Relaxed structures from a DFT study of these cases:
- Si on Zn's site with added H near the interface of amorphous Al2O3 on amorphous InGaZn4O7
- Si on Zn's site near the interface of amorphous Al2O3 on amorphous InGaZn4O7

They can include metastable forms and reference structures, such as a clean host or a free molecule. Learned potentials proposed many of the starting structures, and made any amorphous part.

A periodic cell (Al52Ga11HIn11O155SiZn43, charge +3), relaxed in r2SCAN:
274
Lattice="11 0 0 0 11 0 0 0 25.5228" pbc="T T T"
O 2.212 0.317 0.038
Al 3.642 1.357 0.026
Zn 3.607 4.365 0.039
Zn 0.558 1.304 0.124
O 5.554 3.898 0.157
Zn 2.396 6.871 0.214
O 8.579 7.756 0.207
Al 10.691 4.587 0.342
Zn 10.558 7.908 0.399
Zn 5.111 8.661 0.392
Ga 6.672 0.512 0.501
In 7.557 5.837 0.62
O 7.019 9.741 0.613
O 3.226 8.8 0.775
Zn 8.655 2.341 1.371
O 3.046 5.594 1.436
O 6.053 7.213 1.449
O 3.997 1.913 1.683
O 10.447 1.572 1.801
O 7.786 4.015 2.043
O 6.914 1.389 2.117
O 10.86 4.491 2.147
O 0.859 7.62 2.087
In 7.76 8.473 2.144
In 5.746 3.203 2.226
Zn 4.503 6.518 2.367
Zn 1.377 5.743 2.498
Zn 2.364 8.857 2.578
O 8.734 6.658 2.678
Zn 10.708 10.903 2.714
Ga 3.09 0.966 2.986
O 9.552 9.388 2.997
O 1.704 10.695 2.973
Zn 0.372 2.776 3.114
O 4.964 4.88 3.321
Zn 10.466 7.659 3.447
In 8.97 4.811 3.608
O 3.844 7.912 3.603
O 6.995 9.602 3.727
Zn 6.377 0.609 3.81
O 2.194 2.422 3.806
O 4.437 10.992 3.786
O 5.477 2.475 4.419
O 2.015 5.479 4.385
Zn 5.227 9.043 4.386
In 3.496 3.861 4.585
Ga 8.72 10.049 4.64
O 10.23 3.37 4.688
O 10.355 0.19 4.775
Zn 5.81 5.781 4.831
O 1.075 8.456 4.775
Zn 1.19 10.433 4.95
O 10.002 6.375 5.086
Zn 2.704 7.284 5.064
O 7.624 4.995 5.294
O 7.733 0.492 5.396
Zn 4.367 0.641 5.639
In 0.451 4.836 5.636
O 6.455 7.383 5.623
Zn 9.488 1.613 5.882
Ga 8.241 6.906 5.876
O 8.99 8.716 5.927
O 2.508 0.242 6.141
In 6.502 3.244 6.127
O 4.671 4.686 6.073
O 5.014 9.782 6.196
In 10.922 8.082 6.461
O 1.805 3.572 6.653
O 3.404 7.647 6.838
Zn 1.551 1.645 6.933
Zn 6.644 10.757 6.851
O 5.489 1.459 7.092
O 8.331 2.589 7.216
Zn 5.427 8.117 7.206
O 0.694 6.231 7.295
Zn 3.017 9.606 7.28
O 10.772 1.327 7.553
O 1.028 9.255 7.703
O 8.71 6.821 7.787
Zn 4.619 5.107 7.952
O 6.222 3.996 8.16
Zn 2.361 6.898 8.24
O 6.704 9.536 8.368
Zn 9.835 2.692 8.544
Ga 1.947 3.827 8.493
Zn 7.257 5.56 8.451
Zn 10.318 5.675 8.494
Zn 4.225 1.21 8.569
O 5.67 6.728 8.607
Zn 0.187 10.721 8.574
Zn 6.956 2.272 8.696
O 2.539 2.125 8.895
O 3.892 10.309 8.924
O 3.066 5.123 9.126
In 8.284 8.558 9.17
O 0.24 4.01 9.271
O 8.668 4.857 9.639
O 9.586 10.105 9.653
O 5.708 1.399 9.942
O 8.607 2.081 10.044
O 2.374 7.648 9.966
Zn 5.65 10.231 10.033
O 1.222 10.961 10.243
O 10.442 6.773 10.273
Zn 5.38 7.195 10.402
In 2.862 9.58 10.649
Ga 8.596 0.339 10.747
Si 9.04 6.046 10.736
O 7.854 7.131 10.714
In 2.169 1.68 11.001
Ga 1.085 7.2 11.148
O 4.786 8.806 11.245
O 7.236 10.244 11.18
Ga 8.267 3.458 11.273
Zn 0.393 4.33 11.322
Zn 3.443 5.084 11.26
Ga 5.35 2.448 11.409
O 6.523 3.901 11.405
Zn 10.882 10.133 11.406
O 3.658 3.171 11.477
O 3.5 0.265 11.795
O 9.462 4.94 11.892
O 0.604 2.61 12.048
O 1.625 5.673 12.042
O 4.922 6.124 11.972
O 1.028 8.774 12.03
O 9.716 0.392 12.188
O 8.4 2.56 12.923
Zn 6.454 5.345 12.876
O 9.229 8.665 12.915
Zn 4.706 7.84 13.029
H 8.888 7.75 12.96
Zn 7.527 9.658 12.998
O 5.618 1.573 13.107
Ga 10.158 1.964 13.165
Al 4.095 0.506 13.415
O 7.96 6.275 13.713
O 2.935 7.529 13.837
Zn 10.973 8.615 13.755
Zn 9.601 5.361 13.941
Zn 4.28 3.266 14.124
Al 1.952 6.058 14.092
O 6.294 8.36 14.121
O 3.155 1.677 14.208
Ga 7.029 2.364 14.175
Zn 1.541 2.697 14.191
O 2.682 4.417 14.217
O 0.163 6.69 14.212
O 10.475 3.721 14.35
O 4.189 9.977 14.346
O 0.219 1.219 14.386
O 6.149 4.045 14.352
O 7.131 10.707 14.6
O 1.226 9.639 14.822
Al 2.827 8.902 14.951
Al 7.51 7.367 15.067
Al 5.738 9.794 15.307
Al 0.342 10.992 15.571
O 7.802 1.893 15.774
O 9.051 7.787 15.894
O 9.681 10.398 15.924
Al 8.103 0.176 15.986
O 4.286 5.681 16.002
O 1.731 5.98 15.964
Al 10.713 3.75 16.101
Al 5.857 4.777 16.096
Al 0.109 6.732 16.069
O 4.552 3.229 16.167
Al 2.904 4.439 16.17
O 1.453 3.236 16.251
O 6.728 6.39 16.263
O 10.048 5.393 16.538
O 5.296 0.152 16.583
O 3.174 8.395 16.584
O 6.447 8.92 16.695
O 7.375 4.157 16.983
Al 9.715 8.974 17.001
O 0.862 0.533 17.072
Al 4.811 1.784 17.15
O 0.326 8.209 17.069
O 9.825 2.849 17.252
Al 3.523 6.481 17.448
Al 1.582 1.988 17.558
Al 7.942 2.526 17.555
Al 8.53 5.359 17.563
O 7.733 0.058 17.735
Al 6.411 7.467 17.825
Al 1.92 8.654 17.849
O 3.032 4.729 17.938
O 3.254 1.535 17.954
Al 6.092 10.269 18.013
O 6.148 2.347 18.215
O 5.028 6.531 18.451
O 7.783 6.612 18.574
O 2.418 7.195 18.634
O 9.463 9.452 18.684
O 2.224 10.046 18.841
O 1.071 2.946 18.937
O 8.763 1.926 19.135
Al 10.185 3.082 19.13
O 9.174 4.59 19.1
O 5.939 8.822 19.065
O 5.095 0.155 19.343
Al 8.946 0.164 19.273
Al 3.331 0.349 19.273
Al 2.498 4.185 19.505
Al 5.743 3.105 19.742
O 3.938 3.111 20.113
O 6.462 4.697 20.073
O 1.127 5.3 20.079
Al 5.193 5.929 20.108
O 0.724 8.419 20.134
Al 9.996 8.518 20.076
Al 8.186 5.634 20.17
O 10.675 0.267 20.269
Al 2.01 6.965 20.343
Al 1.183 10.15 20.428
O 9.334 7.006 20.48
O 3.564 5.587 20.65
Al 5.021 8.653 20.579
O 7.748 10.797 20.567
O 2.444 0.436 20.803
Al 6.107 0.355 20.896
O 10.523 3.043 20.97
O 3.291 8.35 20.978
O 5.905 2.081 21.171
O 5.848 7.173 21.199
Al 0.565 4.376 21.438
Al 10.745 1.437 21.684
O 9.531 9.197 21.665
O 5.289 9.987 21.674
Al 4.253 2.638 21.86
O 8.375 5.559 22.04
O 2.18 3.774 22.068
O 1.82 6.648 22.15
Al 9.026 7.307 22.205
Al 8.401 10.481 22.242
O 0.963 10.063 22.364
O 9.234 1.125 22.527
Al 3.285 5.355 22.518
Al 2.355 0.32 22.592
Al 2.955 8.096 22.746
O 3.962 1.155 22.794
O 4.711 4.1 22.818
O 6.833 0.33 22.997
O 1.064 1.609 22.97
O 10.795 4.828 22.986
O 7.633 7.951 23.021
Al 5.967 7.247 23.089
O 4.198 6.862 23.177
Al 8.968 4.581 23.34
O 10.421 7.508 23.314
O 7.562 3.391 23.393
Al 10.618 9.33 23.381
Al 5.073 10.569 23.399
Al 7.898 1.671 23.537
O 3.262 9.856 23.509
Al 0.798 6.369 23.657
Al 1.645 3.272 23.783
O 8.965 9.959 23.918
Al 6.053 4.23 23.976
O 2.303 5.119 24.117
O 5.77 8.885 24.117
O 6.521 5.899 24.209
O 1.911 7.893 24.221
Al 7.713 8.892 24.573
O 3.025 2.741 24.757
Al 2.133 9.574 25.031
O 5.07 0.416 25.1
O 0.401 3.164 25.117
O 9.08 4.743 25.13
O 0.304 9.588 25.103
O 8.032 1.491 25.267
O 0.374 6.146 25.445

A periodic cell (Al52Ga11HIn11O155SiZn43, charge +3), relaxed in r2SCAN:
274
Lattice="11 0 0 0 11 0 0 0 25.5228" pbc="T T T"
O 2.198 0.298 0.048
Al 3.632 1.34 0.032
Zn 3.583 4.334 0.066
Zn 0.559 1.306 0.179
O 5.529 3.87 0.17
Zn 2.406 6.835 0.185
O 8.575 7.753 0.224
Al 10.689 4.58 0.35
Zn 10.556 7.893 0.434
Zn 5.105 8.656 0.393
Ga 6.664 0.503 0.504
In 7.556 5.833 0.639
O 7.013 9.73 0.62
O 3.214 8.78 0.776
Zn 8.637 2.335 1.386
O 3.016 5.583 1.45
O 6.036 7.207 1.46
O 3.966 1.905 1.688
O 10.434 1.572 1.844
O 6.89 1.382 2.117
O 7.771 4.011 2.052
O 0.823 7.623 2.134
O 10.85 4.486 2.156
In 7.745 8.463 2.165
In 5.725 3.203 2.252
Zn 4.473 6.529 2.37
Zn 1.357 5.749 2.53
Zn 2.334 8.863 2.565
O 8.732 6.65 2.684
Zn 10.657 10.915 2.788
Ga 3.053 0.971 2.992
O 1.67 10.69 3.009
O 9.521 9.378 3.07
Zn 0.361 2.795 3.157
O 4.925 4.894 3.325
Zn 10.451 7.658 3.515
In 8.973 4.806 3.615
O 3.792 7.914 3.615
O 6.952 9.566 3.75
O 4.402 0.001 3.8
Zn 6.349 0.612 3.811
O 2.181 2.424 3.834
O 5.459 2.5 4.411
O 1.966 5.483 4.435
Zn 5.174 9.056 4.383
In 3.469 3.878 4.615
O 10.231 3.393 4.728
Ga 8.68 10.002 4.708
O 10.322 0.175 4.849
Zn 5.802 5.791 4.81
O 1.022 8.456 4.871
Zn 1.155 10.426 4.989
O 9.985 6.387 5.135
Zn 2.659 7.29 5.083
O 7.609 4.994 5.269
O 7.696 0.482 5.351
Zn 4.279 0.648 5.637
In 0.41 4.866 5.743
O 6.444 7.368 5.652
Zn 9.452 1.62 5.903
Ga 8.212 6.818 5.947
O 4.672 4.705 6.083
O 8.942 8.704 6.059
O 2.434 0.258 6.207
In 6.469 3.279 6.155
O 4.938 9.776 6.207
In 10.891 8.057 6.571
O 1.809 3.606 6.696
Zn 6.575 10.821 6.778
O 3.344 7.651 6.873
Zn 1.487 1.69 6.984
O 5.394 1.486 7.053
O 8.231 2.521 7.163
Zn 5.381 8.096 7.173
Zn 2.968 9.608 7.301
O 0.598 6.225 7.466
O 10.704 1.435 7.634
O 8.676 6.715 7.822
O 0.987 9.255 7.839
Zn 4.682 5.173 7.95
O 6.237 4.058 8.219
Zn 2.316 6.877 8.281
O 6.731 9.625 8.29
Zn 4.178 1.288 8.537
Ga 1.976 3.875 8.539
Zn 9.711 2.803 8.6
Zn 0.089 10.783 8.573
Zn 6.987 2.343 8.733
O 5.673 6.81 8.664
Zn 10.243 5.676 8.837
O 2.518 2.143 8.921
Zn 7.298 5.554 8.893
In 8.262 8.479 8.938
O 3.888 10.328 8.952
O 3.134 5.154 9.145
O 0.383 4.071 9.427
O 8.808 4.41 9.496
O 9.482 10.042 9.645
Zn 5.709 10.395 9.763
O 5.682 1.426 9.901
O 2.701 7.65 10.038
O 8.51 1.931 10.105
O 1.123 0.021 10.268
Zn 4.925 7.203 10.331
O 10.57 7.039 10.366
O 7.926 7.07 10.514
Ga 8.439 0.22 10.746
In 2.8 9.708 10.656
In 2.108 1.739 11.011
Ga 8.349 3.603 11.136
Ga 1.289 7.217 11.141
O 7.044 10.143 11.239
Zn 3.418 5.004 11.294
Zn 10.781 9.998 11.285
Ga 5.379 2.439 11.405
O 6.553 3.89 11.372
Zn 0.281 4.42 11.406
Si 9.257 6.908 11.429
O 3.673 3.134 11.5
O 4.721 8.791 11.476
H 5.514 9.334 11.659
O 3.501 0.326 11.774
O 9.511 5.307 11.89
O 4.883 6.094 11.949
O 0.47 2.605 11.983
O 1.154 8.835 11.964
O 1.668 5.682 12.081
O 9.531 0.135 12.252
O 9.368 8.202 12.456
Zn 6.465 5.304 12.793
O 8.502 2.707 12.856
Ga 10.107 1.775 13.001
Zn 7.729 9.447 12.987
O 5.645 1.575 13.109
Zn 4.705 7.584 13.23
Al 4.081 0.532 13.411
Zn 0.024 8.525 13.634
O 7.894 6.167 13.752
Zn 9.572 5.326 13.95
O 2.902 7.513 13.873
Ga 7.093 2.437 14.103
Zn 4.269 3.239 14.111
Al 1.939 6.025 14.122
O 6.303 8.292 14.091
O 3.086 1.69 14.159
Zn 1.455 2.741 14.193
O 2.704 4.413 14.228
O 0.138 1.238 14.336
O 6.128 4.041 14.323
O 0.188 6.699 14.252
O 4.194 9.989 14.322
O 10.636 3.856 14.397
O 7.229 10.56 14.544
O 1.191 9.644 14.721
Al 2.805 8.941 14.93
Al 7.502 7.302 15.059
Al 5.759 9.775 15.258
Al 0.336 10.995 15.503
O 7.803 1.867 15.702
O 9.012 7.848 15.822
Al 8.11 0.156 15.938
O 9.7 10.412 15.911
O 4.301 5.678 16.006
O 1.753 5.95 16.002
Al 10.764 3.815 16.139
Al 5.868 4.76 16.078
Al 0.151 6.726 16.091
O 4.554 3.218 16.156
Al 2.937 4.403 16.178
O 1.485 3.224 16.269
O 6.736 6.369 16.292
O 5.342 0.167 16.519
O 10.057 5.442 16.608
O 3.14 8.438 16.561
O 6.359 8.888 16.682
O 7.393 4.132 16.944
O 0.928 0.507 16.986
O 0.32 8.223 17.046
Al 9.709 8.979 16.969
Al 4.83 1.769 17.132
O 9.838 2.866 17.226
Al 1.602 1.959 17.54
Al 7.964 2.507 17.512
Al 3.51 6.454 17.456
Al 8.518 5.341 17.579
O 7.737 0.019 17.69
Al 6.4 7.455 17.834
Al 1.911 8.664 17.837
O 3.275 1.516 17.943
O 3.058 4.704 17.95
Al 6.087 10.245 17.974
O 6.166 2.335 18.196
O 5.007 6.542 18.467
O 7.768 6.591 18.589
O 2.398 7.193 18.614
O 9.464 9.425 18.668
O 2.206 10.047 18.843
O 1.075 2.908 18.927
O 8.783 1.887 19.084
Al 10.188 3.06 19.118
O 9.148 4.553 19.11
O 5.971 8.819 19.073
O 5.096 0.137 19.308
Al 8.947 0.133 19.253
Al 3.329 0.338 19.271
Al 2.5 4.158 19.512
Al 5.744 3.084 19.727
O 3.939 3.082 20.116
O 6.449 4.678 20.067
O 1.122 5.277 20.065
Al 5.184 5.913 20.114
O 0.72 8.404 20.135
Al 9.991 8.492 20.068
Al 8.176 5.612 20.18
O 10.673 0.248 20.264
Al 2.003 6.949 20.332
Al 1.177 10.135 20.433
O 9.342 6.975 20.481
O 3.556 5.563 20.648
Al 5.031 8.633 20.574
O 7.753 10.79 20.555
O 2.448 0.415 20.806
Al 6.107 0.332 20.861
O 10.521 3.026 20.957
O 3.297 8.329 20.968
O 5.914 2.055 21.153
O 5.849 7.153 21.205
Al 0.552 4.367 21.434
Al 10.742 1.422 21.679
O 9.513 9.175 21.653
O 5.288 9.979 21.66
Al 4.275 2.614 21.86
O 8.358 5.543 22.046
O 2.163 3.771 22.068
O 1.813 6.63 22.143
Al 9.019 7.295 22.203
Al 8.399 10.472 22.236
O 0.953 10.051 22.366
O 9.231 1.115 22.524
Al 3.276 5.333 22.519
Al 2.353 0.308 22.592
Al 2.953 8.079 22.738
O 3.966 1.139 22.793
O 4.709 4.079 22.82
O 6.835 0.312 23.005
O 1.062 1.599 22.959
O 10.781 4.813 22.985
O 7.63 7.925 23.038
Al 5.963 7.226 23.1
O 4.192 6.842 23.175
O 10.414 7.493 23.308
O 7.552 3.374 23.409
Al 8.953 4.572 23.351
Al 10.614 9.311 23.39
Al 5.074 10.56 23.393
Al 7.9 1.653 23.547
O 3.257 9.844 23.505
Al 0.788 6.357 23.654
Al 1.632 3.252 23.78
O 8.963 9.943 23.912
Al 6.039 4.211 23.997
O 2.296 5.105 24.122
O 5.763 8.873 24.116
O 6.51 5.88 24.229
O 1.909 7.878 24.212
Al 7.712 8.881 24.58
O 3.012 2.719 24.754
Al 2.124 9.556 25.028
O 5.061 0.402 25.103
O 0.395 3.151 25.127
O 9.076 4.738 25.139
O 0.298 9.557 25.109
O 8.037 1.472 25.277
O 0.373 6.141 25.45

A periodic cell (Al52Ga11HIn11O155SiZn43, charge +2, net moment 1 μB), relaxed in r2SCAN:
274
Lattice="11 0 0 0 11 0 0 0 25.5228" pbc="T T T"
O 2.192 0.309 0.007
Al 3.629 1.347 0.023
Zn 3.566 4.368 0.042
Zn 0.559 1.31 0.194
O 5.513 3.871 0.166
O 8.569 7.755 0.206
Zn 2.301 6.919 0.327
Al 10.687 4.57 0.351
Zn 10.533 7.888 0.418
Zn 5.1 8.64 0.401
Ga 6.653 0.497 0.507
O 7.012 9.727 0.621
In 7.565 5.822 0.657
O 3.213 8.814 0.793
Zn 8.632 2.317 1.4
O 3.014 5.581 1.45
O 6.035 7.201 1.457
O 3.966 1.892 1.68
O 10.429 1.552 1.843
O 6.879 1.375 2.119
O 7.76 3.988 2.053
O 0.876 7.595 2.099
O 10.859 4.466 2.151
In 7.757 8.452 2.163
In 5.704 3.191 2.254
Zn 4.485 6.499 2.378
Zn 1.373 5.698 2.571
O 8.732 6.61 2.614
Zn 2.364 8.868 2.613
Zn 10.68 10.9 2.8
Ga 3.072 0.964 3.004
O 1.683 10.69 3.007
O 9.547 9.348 3.069
Zn 0.367 2.773 3.164
O 4.924 4.868 3.34
Zn 10.501 7.646 3.491
In 8.98 4.79 3.605
O 3.821 7.892 3.62
Zn 6.37 0.574 3.804
O 2.189 2.419 3.824
O 6.984 9.55 3.751
O 4.426 10.964 3.771
O 5.416 2.46 4.439
Zn 5.204 9.03 4.399
O 1.972 5.474 4.455
O 10.235 3.376 4.724
In 3.462 3.863 4.668
Ga 8.708 9.993 4.717
O 10.345 0.159 4.849
Zn 5.81 5.784 4.816
O 1.064 8.453 4.83
Zn 1.188 10.431 5.016
O 9.994 6.397 5.08
Zn 2.692 7.268 5.098
O 7.717 0.476 5.342
O 7.62 4.981 5.261
Zn 4.342 0.681 5.605
O 6.472 7.374 5.629
In 0.404 4.856 5.763
Zn 9.483 1.633 5.889
Ga 8.241 6.816 5.911
In 6.477 3.26 6.147
O 4.699 4.717 6.098
O 8.963 8.711 6.096
O 2.499 0.299 6.17
O 4.973 9.778 6.206
In 10.943 8.074 6.547
O 1.867 3.622 6.692
Zn 6.609 10.808 6.789
O 3.398 7.651 6.87
Zn 1.533 1.704 6.973
O 5.448 1.466 7.073
O 8.252 2.521 7.156
Zn 5.428 8.092 7.193
Zn 3.03 9.63 7.27
O 0.63 6.249 7.452
O 10.744 1.477 7.617
O 1.03 9.358 7.728
O 8.719 6.669 7.781
Zn 4.712 5.191 7.971
O 6.227 3.996 8.213
Zn 2.369 6.888 8.28
O 6.774 9.605 8.301
Zn 4.201 1.28 8.534
Ga 2.007 3.887 8.543
Zn 9.726 2.828 8.58
O 5.777 6.774 8.643
Zn 0.133 10.826 8.563
Zn 7.001 2.281 8.711
Zn 7.364 5.471 8.697
Zn 10.293 5.689 8.838
In 8.396 8.497 8.816
O 2.556 2.16 8.934
O 3.931 10.329 8.936
O 3.165 5.17 9.151
O 0.422 4.102 9.449
O 8.836 4.431 9.49
O 9.523 10.078 9.641
Zn 5.744 10.375 9.772
O 5.693 1.422 9.914
O 2.527 7.695 10.002
O 8.54 1.947 10.101
O 1.18 0.035 10.256
O 10.475 7.098 10.358
Zn 5.686 7.18 10.488
O 7.843 7.171 10.545
In 2.844 9.671 10.621
Ga 8.464 0.233 10.744
In 2.158 1.752 11.021
Ga 8.362 3.614 11.122
Ga 1.202 7.248 11.146
Zn 3.469 5.108 11.202
Zn 10.831 10.051 11.27
O 7.054 10.212 11.282
Ga 5.388 2.459 11.396
O 6.575 3.893 11.389
Zn 0.302 4.434 11.423
Si 9.19 6.948 11.445
O 4.814 8.751 11.4
O 3.697 3.197 11.525
H 5.478 9.397 11.707
O 3.538 0.296 11.759
O 9.484 5.344 11.886
O 0.507 2.615 12.012
O 4.975 6.102 11.957
O 1.123 8.854 12.009
O 1.668 5.722 12.088
O 9.562 0.146 12.253
O 9.325 8.209 12.504
Zn 6.492 5.261 12.847
O 8.516 2.715 12.865
Ga 10.12 1.78 12.994
Zn 7.732 9.472 12.994
O 5.643 1.59 13.118
Zn 4.697 7.594 13.2
Al 4.086 0.54 13.399
Zn 0.003 8.555 13.648
O 7.894 6.173 13.784
Zn 9.589 5.368 13.944
O 2.914 7.529 13.879
O 3.067 1.698 14.117
Ga 7.105 2.422 14.103
Zn 4.262 3.248 14.074
Al 1.942 6.041 14.104
O 6.29 8.302 14.096
Zn 1.449 2.769 14.167
O 2.711 4.43 14.235
O 0.197 6.729 14.276
O 4.194 10.004 14.318
O 0.107 1.284 14.381
O 10.664 3.912 14.399
O 6.139 4.022 14.352
O 7.226 10.57 14.559
O 1.19 9.671 14.738
Al 2.802 8.959 14.926
Al 7.489 7.32 15.07
Al 5.752 9.777 15.258
Al 0.335 0.021 15.518
O 7.805 1.868 15.719
O 8.986 7.872 15.842
O 9.704 10.423 15.926
Al 8.11 0.156 15.952
O 4.312 5.675 16.016
O 1.779 5.966 16.011
O 4.541 3.211 16.146
Al 10.773 3.833 16.138
Al 5.873 4.759 16.083
Al 0.181 6.731 16.106
Al 2.948 4.401 16.172
O 1.489 3.233 16.271
O 6.739 6.372 16.305
O 5.336 0.169 16.525
O 10.072 5.462 16.627
O 3.142 8.461 16.558
O 6.334 8.886 16.686
O 0.924 0.519 17.008
O 7.398 4.143 16.952
Al 9.711 8.986 16.976
Al 4.829 1.773 17.13
O 0.323 8.231 17.054
O 9.843 2.887 17.224
Al 1.606 1.974 17.544
Al 7.97 2.522 17.508
Al 3.504 6.447 17.455
Al 8.522 5.357 17.582
O 7.732 0 17.699
Al 6.394 7.456 17.838
Al 1.918 8.675 17.834
O 3.277 1.519 17.948
O 3.059 4.7 17.953
Al 6.077 10.242 17.977
O 6.168 2.34 18.192
O 5.001 6.545 18.472
O 7.764 6.597 18.6
O 2.399 7.2 18.613
O 9.471 9.426 18.677
O 1.077 2.917 18.933
O 2.209 10.049 18.85
O 8.789 1.885 19.07
Al 10.189 3.066 19.114
O 9.145 4.557 19.113
O 5.97 8.819 19.079
O 5.096 0.14 19.314
Al 8.945 0.131 19.252
Al 3.33 0.343 19.276
Al 2.504 4.164 19.522
Al 5.745 3.081 19.726
O 3.943 3.079 20.115
O 6.449 4.675 20.068
O 1.12 5.288 20.065
Al 5.185 5.91 20.114
O 0.724 8.407 20.143
Al 9.996 8.491 20.074
Al 8.174 5.615 20.184
O 10.673 0.251 20.268
Al 2.005 6.957 20.334
Al 1.178 10.139 20.438
O 9.348 6.973 20.486
O 3.555 5.559 20.643
Al 5.033 8.627 20.579
O 7.756 10.792 20.558
O 2.449 0.417 20.81
Al 6.109 0.329 20.869
O 10.513 3.03 20.952
O 3.302 8.323 20.975
O 5.918 2.054 21.153
O 5.856 7.148 21.202
Al 0.547 4.37 21.43
Al 10.739 1.428 21.678
O 9.518 9.176 21.656
O 5.292 9.973 21.663
Al 4.276 2.612 21.859
O 2.163 3.766 22.045
O 8.356 5.544 22.048
O 1.819 6.636 22.145
Al 9.026 7.292 22.21
Al 8.403 10.472 22.238
O 0.953 10.054 22.371
O 9.229 1.117 22.526
Al 3.274 5.327 22.516
Al 2.35 0.31 22.599
O 3.968 1.135 22.79
O 4.71 4.077 22.815
Al 2.963 8.066 22.752
O 1.061 1.605 22.947
O 6.836 0.309 23.001
O 10.777 4.811 22.98
O 7.631 7.931 23.03
Al 5.97 7.217 23.102
O 4.203 6.826 23.166
O 10.427 7.49 23.307
O 7.548 3.371 23.407
Al 8.95 4.571 23.354
Al 10.617 9.309 23.391
Al 5.072 10.552 23.395
O 3.259 9.836 23.501
Al 7.897 1.652 23.552
Al 0.81 6.35 23.666
Al 1.631 3.255 23.772
O 8.965 9.943 23.912
Al 6.036 4.21 24.002
O 2.278 5.088 24.101
O 5.761 8.866 24.119
O 6.523 5.875 24.227
O 1.931 7.861 24.234
Al 7.705 8.884 24.578
O 3.016 2.728 24.744
Al 2.128 9.558 25.027
O 5.057 0.401 25.094
O 0.393 3.146 25.118
O 9.075 4.728 25.139
O 0.301 9.544 25.107
O 8.027 1.467 25.28
O 0.357 6.134 25.446
